Relaxed structures from a DFT study of Al on C's site at the antiphase boundary on (110) in SiC (F-43m)

They can include metastable forms and reference structures, such as a clean host or a free molecule. Learned potentials proposed many of the starting structures, and made any amorphous part.

A guest at one site (AlC175Si176, charge -1), relaxed in r2SCAN:
352
Lattice="6.1609 -8.7129 0 6.1609 8.7129 0 0 0 34.0665" pbc="T T T"
Si 4.621 -6.331 0.669
Si 7.701 -6.331 0.667
C 6.161 -5.242 0.674
Si 1.54 -1.975 0.669
Si 4.62 -1.975 0.669
Si 7.701 -1.974 0.669
Si 10.781 -1.975 0.669
C 3.08 -0.886 0.674
C 6.16 -0.885 0.675
C 9.241 -0.885 0.675
Si 4.62 2.382 0.669
Si 7.701 2.381 0.669
C 3.08 3.471 0.674
C 6.161 3.471 0.675
C 9.241 3.47 0.675
C 6.161 7.827 0.674
Si 6.161 -8.507 2.216
Si 3.08 -4.151 2.218
Si 6.161 -4.15 2.217
Si 9.241 -4.15 2.217
C 4.62 -3.063 2.198
C 7.701 -3.062 2.199
Si 3.08 0.206 2.216
Si 6.16 0.206 2.218
Si 9.241 0.206 2.218
C 1.54 1.293 2.195
C 4.62 1.293 2.199
C 7.701 1.293 2.2
C 10.782 1.293 2.199
Si 6.16 4.562 2.218
C 4.62 5.65 2.198
C 7.701 5.649 2.199
Si 4.621 -6.33 3.732
Si 7.701 -6.33 3.726
Si 1.54 -1.974 3.731
Si 4.621 -1.974 3.731
Si 7.701 -1.973 3.732
Si 10.781 -1.974 3.731
Si 4.62 2.383 3.732
Si 7.701 2.383 3.733
C 6.161 -5.243 3.763
C 3.08 -0.888 3.762
C 6.161 -0.887 3.766
C 9.241 -0.887 3.766
C 3.08 3.47 3.763
C 6.161 3.469 3.765
C 9.241 3.469 3.765
C 6.161 7.825 3.762
C 4.621 -3.066 5.238
C 7.701 -3.065 5.24
C 1.54 1.291 5.228
C 4.62 1.291 5.24
C 7.701 1.291 5.242
C 10.782 1.291 5.24
C 4.62 5.647 5.238
C 7.701 5.646 5.238
Si 6.161 -8.503 5.313
Si 3.081 -4.147 5.318
Si 6.161 -4.147 5.316
Si 9.241 -4.147 5.316
Si 3.08 0.21 5.313
Si 6.16 0.21 5.319
Si 9.241 0.21 5.319
Si 6.16 4.566 5.318
Si 4.621 -6.34 6.767
Si 7.701 -6.341 6.752
Si 1.54 -1.985 6.763
Si 4.62 -1.983 6.763
Si 7.701 -1.982 6.767
Si 10.782 -1.983 6.763
Si 4.619 2.373 6.767
Si 7.701 2.373 6.769
C 6.161 -5.245 6.888
C 3.08 -0.891 6.884
C 6.16 -0.888 6.893
C 9.241 -0.888 6.893
C 3.079 3.468 6.887
C 6.16 3.467 6.893
C 9.241 3.467 6.893
C 6.16 7.822 6.884
C 6.159 -4.553 8.369
C 3.081 -0.204 8.367
C 6.16 -0.199 8.378
C 9.241 -0.199 8.378
C 3.081 4.16 8.369
C 6.161 4.155 8.377
C 9.241 4.156 8.377
C 6.16 8.509 8.367
Si 4.62 -3.463 8.506
Si 7.701 -3.462 8.511
Si 1.54 0.887 8.481
Si 4.619 0.892 8.512
Si 7.701 0.893 8.516
Si 10.782 0.892 8.512
Si 4.621 5.25 8.506
Si 7.701 5.247 8.511
Si 6.163 -5.656 9.948
Si 3.077 3.057 9.948
C 4.621 -2.383 10.023
C 7.7 -2.379 10.031
Si 3.081 -1.302 9.952
Si 6.16 -1.298 9.964
Si 9.241 -1.298 9.964
C 1.54 1.977 9.975
C 4.619 1.976 10.029
C 7.701 1.975 10.034
C 10.782 1.976 10.029
Si 6.159 3.055 9.963
Si 9.242 3.055 9.963
C 4.619 6.33 10.023
C 7.701 6.328 10.028
Si 6.159 7.411 9.952
C 6.164 -4.565 11.494
Si 4.628 -3.482 11.536
Si 7.7 -3.475 11.548
C 3.077 -0.199 11.486
C 6.16 -0.198 11.51
C 9.241 -0.198 11.51
Si 1.54 0.893 11.485
C 3.076 4.148 11.494
C 6.159 4.149 11.509
C 9.242 4.149 11.509
Si 4.612 5.231 11.536
Si 7.7 5.235 11.547
C 6.162 8.514 11.486
Si 4.617 0.886 11.55
Si 7.7 0.886 11.556
Si 10.784 0.886 11.55
C 4.62 -2.383 13.04
Si 3.097 -1.316 13.03
C 1.54 1.979 12.972
C 4.62 6.33 13.04
Si 6.143 7.397 13.03
Si 6.161 -5.648 13.063
C 7.7 -2.381 13.074
Si 6.16 -1.297 13.065
Si 9.241 -1.297 13.065
C 4.619 1.974 13.086
C 7.701 1.973 13.088
C 10.782 1.974 13.086
Si 3.079 3.065 13.063
Si 6.16 3.064 13.076
Si 9.241 3.064 13.076
C 7.7 6.327 13.067
Si 1.539 0.72 14.379
C 6.114 -4.488 14.558
Si 7.7 -3.467 14.619
Si 4.599 -3.433 14.595
C 3.133 -0.275 14.561
C 6.164 -0.211 14.614
C 9.237 -0.211 14.614
Si 4.623 0.882 14.625
Si 7.7 0.882 14.629
Si 10.778 0.882 14.625
C 3.126 4.225 14.558
C 6.168 4.164 14.614
C 9.233 4.164 14.614
Si 4.641 5.28 14.595
Si 7.7 5.255 14.62
C 6.107 8.438 14.561
Si 5.926 -5.476 16.167
C 4.615 -2.377 16.167
C 7.7 -2.389 16.167
Si 3.081 -1.287 16.167
Si 6.159 -1.297 16.167
Si 9.242 -1.297 16.167
Al 1.539 1.972 16.167
C 4.712 1.969 16.167
C 7.7 1.974 16.167
C 10.688 1.969 16.167
Si 6.193 3.066 16.167
Si 9.208 3.066 16.167
Si 3.313 3.238 16.167
C 4.625 6.335 16.167
C 7.7 6.34 16.167
Si 6.159 7.426 16.167
Si 7.7 -3.467 17.715
Si 4.599 -3.433 17.74
C 6.164 -0.211 17.72
C 9.236 -0.211 17.72
Si 4.623 0.882 17.71
Si 7.7 0.882 17.705
Si 10.778 0.882 17.709
C 6.168 4.164 17.721
C 9.233 4.164 17.721
Si 4.641 5.28 17.74
Si 7.7 5.255 17.715
C 6.114 -4.488 17.776
C 3.132 -0.275 17.773
C 3.126 4.225 17.776
C 6.107 8.438 17.774
Si 1.539 0.72 17.955
C 4.619 1.974 19.249
C 7.7 1.973 19.246
C 10.782 1.974 19.249
Si 6.161 -5.648 19.272
C 4.62 -2.383 19.295
C 7.7 -2.381 19.26
Si 3.097 -1.316 19.305
Si 6.159 -1.297 19.27
Si 9.241 -1.297 19.27
Si 3.079 3.065 19.272
Si 6.16 3.064 19.259
Si 9.241 3.064 19.259
C 4.62 6.33 19.295
C 7.7 6.327 19.267
Si 6.143 7.397 19.305
C 1.539 1.979 19.362
C 6.163 -4.565 20.841
Si 4.627 -3.482 20.798
Si 7.7 -3.476 20.786
C 3.077 -0.199 20.849
C 6.16 -0.198 20.825
C 9.241 -0.198 20.824
Si 1.539 0.893 20.849
Si 4.617 0.886 20.784
Si 7.7 0.886 20.779
Si 10.784 0.886 20.784
C 3.076 4.148 20.841
C 6.159 4.149 20.826
C 9.242 4.149 20.826
Si 4.612 5.231 20.798
Si 7.7 5.235 20.788
C 6.162 8.514 20.849
C 4.621 -2.383 22.312
C 7.7 -2.379 22.304
C 4.619 1.976 22.305
C 7.7 1.975 22.3
C 10.782 1.976 22.305
C 4.619 6.33 22.312
C 7.7 6.328 22.307
Si 6.163 -5.656 22.386
Si 3.081 -1.302 22.383
Si 6.16 -1.299 22.371
Si 9.241 -1.299 22.371
C 1.539 1.977 22.36
Si 3.077 3.056 22.386
Si 6.159 3.055 22.371
Si 9.241 3.055 22.371
Si 6.159 7.411 22.383
Si 4.619 -3.463 23.828
Si 7.701 -3.462 23.823
Si 4.619 0.892 23.822
Si 7.701 0.893 23.819
Si 10.782 0.892 23.822
Si 4.621 5.249 23.828
Si 7.701 5.247 23.824
Si 1.54 0.886 23.854
C 6.159 -4.553 23.965
C 3.081 -0.204 23.968
C 6.16 -0.199 23.956
C 9.241 -0.199 23.956
C 3.081 4.16 23.965
C 6.161 4.155 23.957
C 9.241 4.155 23.957
C 6.16 8.509 23.968
C 6.161 -5.245 25.447
C 6.16 -0.888 25.441
C 9.241 -0.888 25.441
C 3.079 3.468 25.447
C 6.16 3.467 25.442
C 9.241 3.467 25.442
C 3.08 -0.891 25.451
C 6.16 7.822 25.451
Si 4.621 -6.34 25.568
Si 7.701 -6.341 25.582
Si 1.54 -1.985 25.571
Si 4.62 -1.983 25.571
Si 7.701 -1.982 25.567
Si 10.782 -1.984 25.571
Si 4.619 2.373 25.568
Si 7.701 2.373 25.566
Si 6.161 -8.503 27.021
Si 3.081 -4.147 27.017
Si 6.161 -4.147 27.019
Si 9.241 -4.147 27.019
Si 3.08 0.21 27.021
Si 6.16 0.21 27.015
Si 9.241 0.21 27.015
Si 6.16 4.566 27.017
C 4.621 -3.066 27.097
C 7.701 -3.065 27.094
C 1.54 1.291 27.107
C 4.62 1.291 27.095
C 7.701 1.291 27.093
C 10.782 1.291 27.095
C 4.62 5.647 27.097
C 7.701 5.646 27.096
Si 4.621 -6.33 28.603
Si 7.701 -6.33 28.609
C 6.161 -5.243 28.572
Si 1.54 -1.974 28.604
Si 4.621 -1.974 28.604
Si 7.701 -1.973 28.602
Si 10.781 -1.974 28.604
C 3.08 -0.888 28.572
C 6.161 -0.887 28.569
C 9.241 -0.887 28.569
Si 4.62 2.383 28.603
Si 7.701 2.383 28.601
C 3.08 3.47 28.572
C 6.16 3.469 28.569
C 9.241 3.469 28.569
C 6.161 7.825 28.572
Si 6.161 -8.507 30.118
Si 3.08 -4.151 30.117
Si 6.161 -4.15 30.118
Si 9.241 -4.15 30.118
C 4.62 -3.063 30.136
C 7.701 -3.062 30.136
Si 3.08 0.206 30.118
Si 6.16 0.206 30.116
Si 9.241 0.206 30.116
C 1.54 1.293 30.14
C 4.62 1.293 30.136
C 7.701 1.293 30.135
C 10.782 1.293 30.136
Si 6.16 4.562 30.117
C 4.62 5.65 30.136
C 7.701 5.649 30.136
Si 4.621 -6.331 31.666
Si 7.701 -6.331 31.667
C 6.161 -5.242 31.66
Si 1.54 -1.975 31.666
Si 4.62 -1.975 31.666
Si 7.701 -1.974 31.666
Si 10.781 -1.975 31.666
C 3.08 -0.886 31.66
C 6.16 -0.885 31.66
C 9.241 -0.885 31.66
Si 4.62 2.382 31.666
Si 7.701 2.382 31.665
C 3.08 3.471 31.66
C 6.16 3.471 31.66
C 9.241 3.471 31.66
C 6.161 7.827 31.66
Si 6.161 -8.508 33.201
Si 3.08 -4.152 33.201
Si 6.161 -4.151 33.201
Si 9.241 -4.151 33.201
C 4.62 -3.063 33.201
C 7.701 -3.063 33.201
Si 3.08 0.205 33.201
Si 6.16 0.205 33.201
Si 9.241 0.205 33.201
C 1.54 1.293 33.201
C 4.62 1.293 33.201
C 7.701 1.293 33.201
C 10.781 1.293 33.201
Si 6.16 4.561 33.201
C 4.62 5.649 33.201
C 7.701 5.649 33.201
